Relaxed structures: Cmcm ZrGe2(010) on Fm-3m Cu(111)

6 cells of ZrGe2(010) on 15 of Cu(111), with [001] along [10-1]; the film is strained by +0.6% and −4.4% in the plane and +1.7% along its normal. The learned potential PET-MAD placed the film on the substrate, for up to three pairs of terminations. DFT then relaxed up to 6 Å on each side of the interface, with the rest of the substrate held and the rest of the film rigid, and the same atoms of each slab alone.

The interface (90 Cu, 48 Ge and 24 Zr atoms), relaxed in r2SCAN+rVV10:
162
Lattice="-7.5718 0 0 3.7859 -10.929 0 0 0 40.32" pbc="T T F"
Cu -2.523 -10.205 7.26
Cu 0.001 -10.205 7.26
Cu 2.524 -10.205 7.26
Cu -3.785 -8.019 7.26
Cu -1.261 -8.019 7.26
Cu 1.262 -8.019 7.26
Cu -5.047 -5.834 7.26
Cu -2.523 -5.834 7.26
Cu 0.001 -5.834 7.26
Cu -3.785 -3.648 7.26
Cu -1.261 -3.648 7.26
Cu 1.262 -3.648 7.26
Cu -5.047 -1.462 7.26
Cu -2.523 -1.462 7.26
Cu 0.001 -1.462 7.26
Cu -3.786 -9.477 9.287
Cu -1.262 -9.477 9.287
Cu 1.262 -9.477 9.287
Cu -2.524 -7.291 9.287
Cu 0 -7.291 9.287
Cu 2.524 -7.291 9.287
Cu -3.786 -5.106 9.287
Cu -1.262 -5.106 9.287
Cu 1.262 -5.106 9.287
Cu -5.048 -2.92 9.287
Cu -2.524 -2.92 9.287
Cu 0 -2.92 9.287
Cu -6.31 -0.734 9.287
Cu -3.786 -0.734 9.287
Cu -1.262 -0.734 9.287
Cu -3.781 -10.927 11.32
Cu -1.257 -10.927 11.32
Cu 1.267 -10.927 11.32
Cu -2.519 -8.741 11.32
Cu 0.005 -8.741 11.32
Cu 2.529 -8.741 11.32
Cu -3.781 -6.555 11.32
Cu -1.257 -6.555 11.32
Cu 1.267 -6.555 11.32
Cu -5.043 -4.369 11.32
Cu -2.519 -4.369 11.32
Cu 0.005 -4.369 11.32
Cu -6.305 -2.184 11.32
Cu -3.781 -2.184 11.32
Cu -1.257 -2.184 11.32
Cu -3.781 -8.015 13.341
Cu 0.007 -1.47 13.347
Cu -2.509 -10.206 13.356
Cu 0.003 -10.204 13.408
Cu 2.521 -10.209 13.354
Cu -1.262 -8.02 13.376
Cu 1.272 -8.027 13.374
Cu -5.032 -5.831 13.368
Cu -2.533 -5.828 13.371
Cu 0.006 -5.834 13.375
Cu -6.283 -3.655 13.353
Cu -1.277 -3.655 13.352
Cu -3.783 -3.646 13.382
Cu -5.028 -1.457 13.385
Cu -2.534 -1.456 13.381
Cu -3.778 -9.461 15.35
Cu 0.01 -2.986 15.331
Cu -5.008 -7.269 15.402
Cu -2.544 -7.271 15.403
Cu 0.013 -7.35 15.409
Cu -1.277 -5.133 15.414
Cu 1.298 -5.125 15.421
Cu -5.02 -2.913 15.445
Cu -2.531 -2.918 15.431
Cu -6.301 -0.727 15.391
Cu -1.245 -0.733 15.382
Cu -1.258 -9.498 15.473
Cu 1.282 -9.501 15.473
Cu -3.779 -5.07 15.493
Cu -3.775 -0.733 15.537
Cu -6.403 -2.213 17.325
Cu -1.168 -2.213 17.312
Cu -3.783 -10.853 17.388
Cu -2.569 -8.687 17.404
Cu 2.578 -8.674 17.401
Cu -1.222 -6.681 17.408
Cu 1.232 -6.663 17.41
Cu -0.002 -4.497 17.427
Cu 0.012 -8.918 17.622
Cu -3.779 -6.433 17.603
Cu -5.106 -4.306 17.576
Cu -2.46 -4.312 17.561
Cu -5.118 -0.101 17.604
Cu -2.437 -0.094 17.603
Cu -3.773 -2.206 17.658
Ge -1.822 -9.465 19.49
Ge 1.875 -9.469 19.492
Ge -1.895 -5.78 19.478
Ge 1.954 -5.794 19.48
Ge -5.573 -2.163 19.476
Ge -1.945 -2.161 19.48
Zr 0.03 -3.952 20.24
Zr 0.029 -0.367 20.227
Zr -3.755 -7.663 20.281
Zr 0.025 -7.591 20.29
Zr -3.76 -3.997 20.317
Zr -3.761 -0.332 20.322
Ge -3.757 -9.46 22.479
Ge 0.027 -9.433 22.5
Ge -1.866 -7.626 22.479
Ge 1.921 -7.626 22.48
Ge -3.759 -5.82 22.495
Ge 0.026 -5.791 22.483
Ge -5.656 -3.983 22.485
Ge -1.86 -3.984 22.483
Ge -3.759 -2.163 22.511
Ge 0.027 -2.16 22.474
Ge -5.658 -0.339 22.482
Ge -1.861 -0.34 22.483
Zr -1.866 -9.448 24.706
Zr 1.92 -9.448 24.706
Zr -1.866 -5.805 24.706
Zr 1.92 -5.805 24.706
Zr -5.652 -2.162 24.706
Zr -1.866 -2.162 24.706
Ge -3.759 -7.626 25.482
Ge 0.027 -7.626 25.482
Ge -3.759 -3.983 25.482
Ge 0.027 -3.983 25.482
Ge -3.759 -0.34 25.482
Ge 0.027 -0.34 25.482
Ge -1.866 -7.626 27.222
Ge 1.92 -7.626 27.222
Ge -5.652 -3.983 27.222
Ge -1.866 -3.983 27.222
Ge -5.652 -0.34 27.222
Ge -1.866 -0.34 27.222
Zr -3.759 -9.448 27.997
Zr 0.027 -9.448 27.997
Zr -3.759 -5.805 27.997
Zr 0.027 -5.805 27.997
Zr -3.759 -2.162 27.997
Zr 0.027 -2.162 27.997
Ge -1.864 -9.448 30.182
Ge 1.922 -9.448 30.182
Ge -3.755 -7.626 30.217
Ge 0.031 -7.626 30.217
Ge -1.864 -5.805 30.182
Ge 1.922 -5.805 30.182
Ge -3.755 -3.983 30.217
Ge 0.031 -3.983 30.217
Ge -5.649 -2.162 30.182
Ge -1.864 -2.162 30.182
Ge -3.755 -0.34 30.217
Ge 0.03 -0.34 30.217
Zr -1.865 -7.627 32.373
Zr 1.921 -7.627 32.373
Zr -5.651 -3.984 32.373
Zr -1.865 -3.984 32.373
Zr -5.651 -0.341 32.373
Zr -1.865 -0.341 32.373
Ge -3.757 -9.45 33.145
Ge 0.029 -9.45 33.145
Ge -3.757 -5.806 33.145
Ge 0.029 -5.806 33.145
Ge -3.757 -2.163 33.145
Ge 0.029 -2.163 33.145

The strained slab of Cmcm ZrGe2(010) alone (48 Ge and 24 Zr atoms), relaxed in r2SCAN+rVV10:
72
Lattice="-7.5718 0 0 3.7859 -10.929 0 0 0 26.88" pbc="T T F"
Ge -1.87 -9.438 6.771
Ge 1.916 -9.44 6.771
Ge -1.87 -5.795 6.77
Ge 1.916 -5.796 6.765
Ge -5.656 -2.152 6.765
Ge -1.87 -2.153 6.77
Zr -3.763 -7.617 7.436
Zr 0.024 -7.617 7.434
Zr -3.765 -3.974 7.435
Zr 0.025 -3.974 7.434
Zr -3.763 -0.331 7.434
Zr 0.024 -0.331 7.436
Ge -1.869 -7.617 9.633
Ge 1.917 -7.617 9.633
Ge -5.655 -3.974 9.633
Ge -1.869 -3.974 9.633
Ge -5.655 -0.331 9.633
Ge -1.869 -0.331 9.633
Ge -3.762 -9.439 9.657
Ge 0.024 -9.439 9.657
Ge -3.762 -5.796 9.656
Ge 0.024 -5.796 9.656
Ge -3.762 -2.152 9.656
Ge 0.024 -2.152 9.656
Zr -1.87 -9.439 11.852
Zr 1.916 -9.439 11.852
Zr -1.87 -5.796 11.852
Zr 1.916 -5.796 11.852
Zr -5.655 -2.153 11.852
Zr -1.87 -2.153 11.852
Ge -3.763 -7.617 12.628
Ge 0.023 -7.617 12.628
Ge -3.763 -3.974 12.628
Ge 0.023 -3.974 12.628
Ge -3.763 -0.331 12.628
Ge 0.023 -0.331 12.628
Ge -1.87 -7.617 14.369
Ge 1.916 -7.617 14.369
Ge -5.656 -3.974 14.369
Ge -1.87 -3.974 14.369
Ge -5.656 -0.331 14.369
Ge -1.87 -0.331 14.369
Zr -3.763 -9.439 15.144
Zr 0.023 -9.439 15.144
Zr -3.762 -5.796 15.144
Zr 0.023 -5.796 15.144
Zr -3.763 -2.153 15.144
Zr 0.023 -2.153 15.144
Ge -1.868 -9.439 17.328
Ge 1.918 -9.439 17.328
Ge -1.867 -5.796 17.328
Ge 1.918 -5.796 17.328
Ge -5.653 -2.153 17.328
Ge -1.867 -2.153 17.328
Ge -3.759 -7.617 17.364
Ge 0.027 -7.617 17.364
Ge -3.759 -3.974 17.364
Ge 0.027 -3.974 17.364
Ge -3.759 -0.331 17.364
Ge 0.027 -0.331 17.364
Zr -1.869 -7.618 19.519
Zr 1.917 -7.618 19.519
Zr -5.655 -3.975 19.519
Zr -1.869 -3.975 19.519
Zr -5.655 -0.332 19.519
Zr -1.869 -0.332 19.519
Ge -3.761 -9.441 20.291
Ge 0.025 -9.441 20.291
Ge -3.761 -5.798 20.291
Ge 0.025 -5.798 20.291
Ge -3.761 -2.155 20.291
Ge 0.025 -2.155 20.291

The interface (90 Cu, 48 Ge and 24 Zr atoms), relaxed in r2SCAN+rVV10:
162
Lattice="-7.5718 0 0 3.7859 -10.929 0 0 0 40.32" pbc="T T F"
Cu -2.523 -10.205 7.357
Cu 0.001 -10.205 7.357
Cu 2.524 -10.205 7.357
Cu -3.785 -8.019 7.357
Cu -1.261 -8.019 7.357
Cu 1.262 -8.019 7.357
Cu -5.047 -5.834 7.357
Cu -2.523 -5.834 7.357
Cu 0.001 -5.834 7.357
Cu -3.785 -3.648 7.357
Cu -1.261 -3.648 7.357
Cu 1.262 -3.648 7.357
Cu -5.047 -1.462 7.357
Cu -2.523 -1.462 7.357
Cu 0.001 -1.462 7.357
Cu -3.786 -9.477 9.384
Cu -1.262 -9.477 9.384
Cu 1.262 -9.477 9.384
Cu -2.524 -7.291 9.384
Cu 0 -7.291 9.384
Cu 2.524 -7.291 9.384
Cu -3.786 -5.106 9.384
Cu -1.262 -5.106 9.384
Cu 1.262 -5.106 9.384
Cu -5.048 -2.92 9.384
Cu -2.524 -2.92 9.384
Cu 0 -2.92 9.384
Cu -6.31 -0.734 9.384
Cu -3.786 -0.734 9.384
Cu -1.262 -0.734 9.384
Cu -3.781 -10.927 11.417
Cu -1.257 -10.927 11.417
Cu 1.267 -10.927 11.417
Cu -2.519 -8.741 11.417
Cu 0.005 -8.741 11.417
Cu 2.529 -8.741 11.417
Cu -3.781 -6.555 11.417
Cu -1.257 -6.555 11.417
Cu 1.267 -6.555 11.417
Cu -5.043 -4.369 11.417
Cu -2.519 -4.369 11.417
Cu 0.005 -4.369 11.417
Cu -6.305 -2.184 11.417
Cu -3.781 -2.184 11.417
Cu -1.257 -2.184 11.417
Cu -2.523 -10.206 13.461
Cu 0.008 -10.205 13.456
Cu 2.526 -10.199 13.452
Cu -3.776 -8.013 13.473
Cu -1.258 -8.013 13.474
Cu 1.262 -8.011 13.471
Cu -5.043 -5.84 13.463
Cu -2.526 -5.841 13.454
Cu 0.012 -5.837 13.455
Cu -6.308 -3.64 13.477
Cu -3.783 -3.641 13.475
Cu -1.26 -3.641 13.474
Cu -5.044 -1.463 13.467
Cu -2.531 -1.466 13.452
Cu 0.017 -1.464 13.452
Cu -1.253 -0.769 15.443
Cu -3.795 -9.475 15.503
Cu -1.252 -9.496 15.494
Cu 1.285 -9.471 15.505
Cu 0 -7.293 15.548
Cu -3.788 -5.109 15.488
Cu -1.254 -5.141 15.457
Cu 1.287 -5.109 15.49
Cu -6.291 -0.751 15.508
Cu -3.789 -0.749 15.502
Cu -2.505 -7.297 15.55
Cu 2.534 -7.317 15.554
Cu -5.038 -2.908 15.56
Cu -2.51 -2.897 15.55
Cu 0 -2.897 15.551
Cu -0.036 -4.402 17.448
Cu -2.469 -0.062 17.43
Cu -0.049 -0.061 17.435
Cu -2.567 -8.798 17.539
Cu 0.047 -8.796 17.542
Cu -2.471 -4.398 17.451
Cu -3.751 -6.55 17.55
Cu 1.239 -6.555 17.555
Cu -5.037 -4.335 17.57
Cu -5.046 -0.084 17.568
Cu -6.337 -2.209 17.692
Cu -3.749 -2.205 17.692
Cu 2.528 -8.795 17.801
Cu -1.258 -6.589 17.77
Cu -1.256 -2.23 18.011
Ge -1.257 -9.428 19.528
Ge -5.052 -5.838 19.555
Zr -3.153 -4.011 19.975
Zr 0.62 -4.01 19.97
Zr -6.948 -0.306 19.971
Zr -3.136 -0.308 19.961
Zr -3.15 -7.633 20.064
Zr 0.627 -7.633 20.084
Ge -5.047 -2.155 20.368
Ge -1.261 -2.162 20.531
Ge 2.524 -9.419 20.691
Ge -1.261 -5.833 20.682
Ge -3.048 -9.456 22.242
Ge -3.26 -5.796 22.24
Ge 0.526 -9.452 22.25
Ge 0.733 -5.8 22.25
Ge -3.135 -2.158 22.312
Ge 0.61 -2.161 22.312
Zr 2.525 -7.68 23.142
Zr -1.264 -7.569 23.143
Zr -1.261 -4.011 23.133
Zr -5.046 -3.948 23.123
Zr -5.05 -0.374 23.126
Zr -1.264 -0.31 23.135
Ge -1.262 -9.446 25.34
Ge 2.523 -9.446 25.34
Ge -3.155 -7.625 25.323
Ge 0.631 -7.625 25.323
Ge -5.048 -5.803 25.34
Ge -1.262 -5.803 25.34
Ge -3.155 -3.982 25.323
Ge 0.631 -3.982 25.323
Ge -5.048 -2.16 25.34
Ge -1.262 -2.16 25.34
Ge -6.941 -0.339 25.323
Ge -3.155 -0.339 25.323
Zr -3.155 -9.446 27.533
Zr 0.631 -9.446 27.533
Zr -3.155 -5.803 27.533
Zr 0.631 -5.803 27.533
Zr -3.155 -2.16 27.533
Zr 0.631 -2.16 27.533
Ge -1.262 -7.624 28.308
Ge 2.523 -7.624 28.308
Ge -5.048 -3.981 28.308
Ge -1.262 -3.981 28.308
Ge -5.048 -0.338 28.308
Ge -1.262 -0.338 28.308
Ge -3.16 -7.63 30.128
Ge 0.626 -7.63 30.128
Ge -3.16 -3.987 30.128
Ge 0.626 -3.987 30.128
Ge -6.946 -0.344 30.128
Ge -3.16 -0.344 30.128
Zr -1.267 -9.451 30.712
Zr 2.519 -9.451 30.712
Zr -5.053 -5.809 30.712
Zr -1.267 -5.809 30.712
Zr -5.053 -2.166 30.712
Zr -1.267 -2.166 30.712
Ge -3.16 -9.449 33.01
Ge 0.626 -9.449 33.01
Ge -1.263 -7.625 33.035
Ge 2.522 -7.625 33.035
Ge -3.16 -5.806 33.01
Ge 0.626 -5.806 33.01
Ge -5.049 -3.982 33.035
Ge -1.263 -3.982 33.035
Ge -3.16 -2.163 33.01
Ge 0.626 -2.163 33.01
Ge -5.049 -0.339 33.035
Ge -1.263 -0.339 33.035

The strained slab of Cmcm ZrGe2(010) alone (48 Ge and 24 Zr atoms), relaxed in r2SCAN+rVV10:
72
Lattice="-7.5718 0 0 3.7859 -10.929 0 0 0 25.92" pbc="T T F"
Ge -1.253 -9.43 6.397
Ge 2.533 -9.43 6.397
Ge -5.039 -5.787 6.398
Ge -1.253 -5.787 6.398
Ge -5.039 -2.144 6.397
Ge -1.253 -2.144 6.398
Zr -3.146 -7.608 6.495
Zr 0.64 -7.608 6.495
Zr -3.146 -3.965 6.495
Zr 0.64 -3.965 6.495
Zr -6.932 -0.322 6.495
Zr -3.146 -0.322 6.495
Ge -3.151 -9.43 8.613
Ge 0.635 -9.43 8.613
Ge -3.151 -5.787 8.613
Ge 0.635 -5.787 8.613
Ge -3.151 -2.144 8.613
Ge 0.635 -2.144 8.613
Zr -1.258 -7.608 9.451
Zr 2.528 -7.608 9.451
Zr -5.044 -3.965 9.451
Zr -1.258 -3.965 9.451
Zr -5.044 -0.322 9.451
Zr -1.258 -0.322 9.451
Ge -1.258 -9.429 11.678
Ge 2.527 -9.429 11.678
Ge -3.151 -7.608 11.661
Ge 0.634 -7.608 11.661
Ge -5.044 -5.786 11.678
Ge -1.258 -5.786 11.678
Ge -3.151 -3.965 11.661
Ge 0.635 -3.965 11.661
Ge -5.044 -2.143 11.678
Ge -1.258 -2.143 11.678
Ge -6.937 -0.322 11.661
Ge -3.151 -0.322 11.661
Zr -3.151 -9.429 13.87
Zr 0.635 -9.429 13.87
Zr -3.151 -5.786 13.87
Zr 0.635 -5.786 13.87
Zr -3.151 -2.143 13.87
Zr 0.634 -2.143 13.87
Ge -1.259 -7.607 14.645
Ge 2.527 -7.607 14.645
Ge -5.045 -3.964 14.645
Ge -1.259 -3.964 14.645
Ge -5.045 -0.321 14.645
Ge -1.259 -0.321 14.645
Ge -3.156 -7.613 16.465
Ge 0.63 -7.613 16.465
Ge -3.156 -3.97 16.465
Ge 0.63 -3.97 16.465
Ge -6.942 -0.327 16.465
Ge -3.156 -0.327 16.465
Zr -1.263 -9.434 17.049
Zr 2.523 -9.434 17.049
Zr -5.049 -5.792 17.049
Zr -1.263 -5.792 17.049
Zr -5.049 -2.149 17.049
Zr -1.263 -2.149 17.049
Ge -3.156 -9.432 19.347
Ge 0.63 -9.432 19.347
Ge -3.156 -5.789 19.347
Ge 0.63 -5.789 19.347
Ge -3.156 -2.146 19.347
Ge 0.63 -2.146 19.347
Ge -1.26 -7.607 19.372
Ge 2.526 -7.607 19.372
Ge -5.045 -3.965 19.372
Ge -1.26 -3.965 19.372
Ge -5.045 -0.322 19.372
Ge -1.26 -0.322 19.372

The interface (90 Cu, 48 Ge and 24 Zr atoms), relaxed in r2SCAN+rVV10:
162
Lattice="-7.5718 0 0 3.7859 -10.929 0 0 0 38.4" pbc="T T F"
Cu -2.523 -10.205 6.596
Cu 0.001 -10.205 6.596
Cu 2.524 -10.205 6.596
Cu -3.785 -8.019 6.596
Cu -1.261 -8.019 6.596
Cu 1.262 -8.019 6.596
Cu -5.047 -5.834 6.596
Cu -2.523 -5.834 6.596
Cu 0.001 -5.834 6.596
Cu -3.785 -3.648 6.596
Cu -1.261 -3.648 6.596
Cu 1.262 -3.648 6.596
Cu -5.047 -1.462 6.596
Cu -2.523 -1.462 6.596
Cu 0.001 -1.462 6.596
Cu -3.786 -9.477 8.624
Cu -1.262 -9.477 8.624
Cu 1.262 -9.477 8.624
Cu -2.524 -7.291 8.624
Cu 0 -7.291 8.624
Cu 2.524 -7.291 8.624
Cu -3.786 -5.106 8.624
Cu -1.262 -5.106 8.624
Cu 1.262 -5.106 8.624
Cu -5.048 -2.92 8.624
Cu -2.524 -2.92 8.624
Cu 0 -2.92 8.624
Cu -6.31 -0.734 8.624
Cu -3.786 -0.734 8.624
Cu -1.262 -0.734 8.624
Cu -3.781 -10.927 10.656
Cu -1.257 -10.927 10.656
Cu 1.267 -10.927 10.656
Cu -2.519 -8.741 10.656
Cu 0.005 -8.741 10.656
Cu 2.529 -8.741 10.656
Cu -3.781 -6.555 10.656
Cu -1.257 -6.555 10.656
Cu 1.267 -6.555 10.656
Cu -5.043 -4.369 10.656
Cu -2.519 -4.369 10.656
Cu 0.005 -4.369 10.656
Cu -6.305 -2.184 10.656
Cu -3.781 -2.184 10.656
Cu -1.257 -2.184 10.656
Cu -2.517 -10.209 12.691
Cu 0.007 -10.21 12.703
Cu 2.529 -10.215 12.71
Cu -3.779 -8.028 12.694
Cu -1.255 -8.025 12.694
Cu 1.267 -8.025 12.7
Cu -5.039 -5.833 12.705
Cu -2.514 -5.84 12.718
Cu -0.002 -5.831 12.715
Cu -3.773 -3.657 12.709
Cu -1.264 -3.657 12.722
Cu -6.306 -3.644 12.695
Cu -5.036 -1.466 12.69
Cu -2.517 -1.478 12.719
Cu -0.002 -1.473 12.701
Cu -3.764 -9.506 14.749
Cu -1.244 -9.496 14.747
Cu -5.025 -7.308 14.73
Cu 0.013 -7.317 14.744
Cu 1.278 -5.104 14.742
Cu -5.019 -2.933 14.729
Cu -6.297 -0.756 14.716
Cu 1.28 -9.505 14.763
Cu -2.506 -7.329 14.752
Cu -3.75 -5.13 14.783
Cu -1.256 -5.13 14.822
Cu -2.51 -2.971 14.815
Cu 0.003 -2.958 14.757
Cu -3.757 -0.755 14.756
Cu -1.248 -0.771 14.777
Cu 1.29 -6.571 16.72
Cu -6.294 -2.228 16.713
Cu -2.499 -8.796 16.833
Cu 0.033 -8.775 16.817
Cu 2.546 -8.747 16.762
Cu -3.765 -6.602 16.809
Cu -1.249 -6.625 16.841
Cu -5.013 -4.385 16.758
Cu -3.77 -2.181 16.818
Cu -7.543 -0.032 16.807
Cu -5.04 -0.046 16.761
Cu 0.032 -4.413 16.869
Cu -1.245 -2.202 16.853
Cu -2.487 -0.008 16.86
Cu -2.511 -4.398 17.084
Ge -2.742 -9.903 18.98
Ge 1.042 -9.767 18.989
Ge -4.616 -7.959 19.008
Ge -0.892 -8.021 19.002
Ge -2.724 -6.161 19.025
Ge 1.022 -6.15 19.034
Ge -6.546 -2.572 19.041
Ge -2.734 -2.58 19.029
Ge -4.602 -0.769 19.017
Ge -0.894 -0.717 19.006
Ge -4.641 -4.366 19.124
Ge -0.849 -4.364 19.136
Zr -0.849 -9.836 21.223
Zr 2.933 -9.819 21.219
Zr -4.629 -6.193 21.266
Zr -0.861 -6.205 21.264
Zr -4.625 -2.535 21.273
Zr -0.859 -2.526 21.265
Ge -2.745 -8.027 22.042
Ge 1.042 -8.015 22.037
Ge 1.04 -4.365 22.036
Ge -6.53 -0.71 22.035
Ge -2.741 -0.701 22.045
Ge -2.74 -4.366 22.051
Ge -4.636 -8.006 23.784
Ge -0.85 -8.006 23.784
Ge -4.636 -4.363 23.784
Ge -0.85 -4.363 23.784
Ge -4.636 -0.72 23.784
Ge -0.85 -0.72 23.784
Zr -2.743 -9.828 24.559
Zr 1.043 -9.828 24.559
Zr -2.743 -6.185 24.559
Zr 1.043 -6.185 24.559
Zr -6.529 -2.542 24.559
Zr -2.743 -2.542 24.559
Ge -0.85 -9.828 26.751
Ge 2.936 -9.828 26.751
Ge -2.743 -8.007 26.768
Ge 1.043 -8.007 26.768
Ge -4.636 -6.185 26.751
Ge -0.85 -6.185 26.751
Ge -2.743 -4.364 26.768
Ge 1.043 -4.364 26.768
Ge -4.636 -2.542 26.751
Ge -0.85 -2.542 26.751
Ge -6.529 -0.721 26.768
Ge -2.743 -0.721 26.768
Zr -4.636 -8.009 28.947
Zr -0.85 -8.009 28.947
Zr -4.636 -4.366 28.947
Zr -0.85 -4.366 28.947
Zr -4.636 -0.723 28.947
Zr -0.85 -0.723 28.947
Ge -2.744 -9.829 29.767
Ge 1.042 -9.829 29.767
Ge -2.744 -6.186 29.767
Ge 1.042 -6.186 29.767
Ge -6.529 -2.543 29.767
Ge -2.744 -2.543 29.767
Zr -2.74 -8.005 31.828
Zr 1.046 -8.005 31.828
Zr -2.74 -4.362 31.828
Zr 1.046 -4.362 31.828
Zr -6.526 -0.719 31.828
Zr -2.74 -0.719 31.828
Ge -0.845 -9.828 31.879
Ge 2.941 -9.828 31.879
Ge -4.631 -6.185 31.879
Ge -0.845 -6.185 31.879
Ge -4.631 -2.542 31.879
Ge -0.845 -2.542 31.879

The strained slab of Cmcm ZrGe2(010) alone (48 Ge and 24 Zr atoms), relaxed in r2SCAN+rVV10:
72
Lattice="-7.5718 0 0 3.7859 -10.929 0 0 0 25.92" pbc="T T F"
Ge -2.722 -9.816 6.371
Ge 1.053 -9.82 6.444
Ge -2.716 -6.171 6.397
Ge 1.048 -6.18 6.388
Ge -6.517 -2.536 6.359
Ge -2.722 -2.532 6.432
Ge -4.619 -8.003 6.587
Ge -0.835 -7.993 6.643
Ge -0.832 -4.36 6.638
Ge -4.621 -4.348 6.6
Ge -4.622 -0.699 6.614
Ge -0.831 -0.722 6.618
Zr -0.83 -9.817 8.898
Zr 2.949 -9.821 8.883
Zr -4.619 -6.176 8.873
Zr -0.834 -6.176 8.901
Zr -4.616 -2.53 8.882
Zr -0.837 -2.534 8.894
Ge -2.73 -7.999 9.442
Ge 1.063 -4.353 9.441
Ge -6.513 -0.711 9.438
Ge 1.062 -7.996 9.451
Ge -2.729 -4.355 9.451
Ge -2.726 -0.711 9.457
Ge -4.62 -7.997 11.276
Ge -0.834 -7.997 11.276
Ge -4.62 -4.354 11.276
Ge -0.833 -4.354 11.276
Ge -4.619 -0.711 11.276
Ge -0.834 -0.711 11.276
Zr -2.726 -9.819 12.051
Zr 1.06 -9.819 12.051
Zr -2.726 -6.176 12.051
Zr 1.06 -6.176 12.051
Zr -6.512 -2.533 12.051
Zr -2.726 -2.533 12.051
Ge -0.833 -9.819 14.242
Ge 2.953 -9.819 14.242
Ge -4.619 -6.176 14.242
Ge -0.833 -6.176 14.242
Ge -4.619 -2.533 14.242
Ge -0.833 -2.533 14.242
Ge -2.726 -7.997 14.259
Ge 1.06 -7.997 14.259
Ge -2.726 -4.354 14.259
Ge 1.06 -4.354 14.259
Ge -6.512 -0.712 14.259
Ge -2.726 -0.712 14.259
Zr -4.619 -7.999 16.438
Zr -0.833 -7.999 16.438
Zr -4.619 -4.356 16.438
Zr -0.833 -4.356 16.438
Zr -4.619 -0.714 16.438
Zr -0.833 -0.714 16.438
Ge -2.727 -9.82 17.258
Ge 1.059 -9.82 17.258
Ge -2.727 -6.177 17.258
Ge 1.059 -6.177 17.258
Ge -6.513 -2.534 17.258
Ge -2.727 -2.534 17.258
Zr -2.724 -7.995 19.319
Zr 1.062 -7.995 19.319
Zr -2.724 -4.352 19.319
Zr 1.062 -4.352 19.319
Zr -6.51 -0.709 19.319
Zr -2.724 -0.709 19.319
Ge -0.829 -9.819 19.37
Ge 2.957 -9.819 19.37
Ge -4.614 -6.176 19.37
Ge -0.829 -6.176 19.37
Ge -4.614 -2.533 19.37
Ge -0.829 -2.533 19.37
